Relaxed structures from a DFT study of the gas-phase silylation MoF6 + Si2H6 → Mo(SiH3)F5 + SiH3F

They can include metastable forms and fragments. Learned potentials proposed many of the starting structures.

A free molecule (5 F, 3 H, 1 Mo and 1 Si atoms, singlet), relaxed in ωB97X-D3(BJ):
10
pbc="F F F"
Mo 0.309 0.951 0.347
F 1.408 2.12 -0.543
F 1.772 -0.179 0.373
F 0.785 1.378 2.066
F -1.339 0.702 1.172
F -0.808 1.366 -1.079
Si -0.461 -1.313 -0.489
H -1.897 -1.246 -0.818
H 0.394 -1.559 -1.671
H -0.164 -2.222 0.639
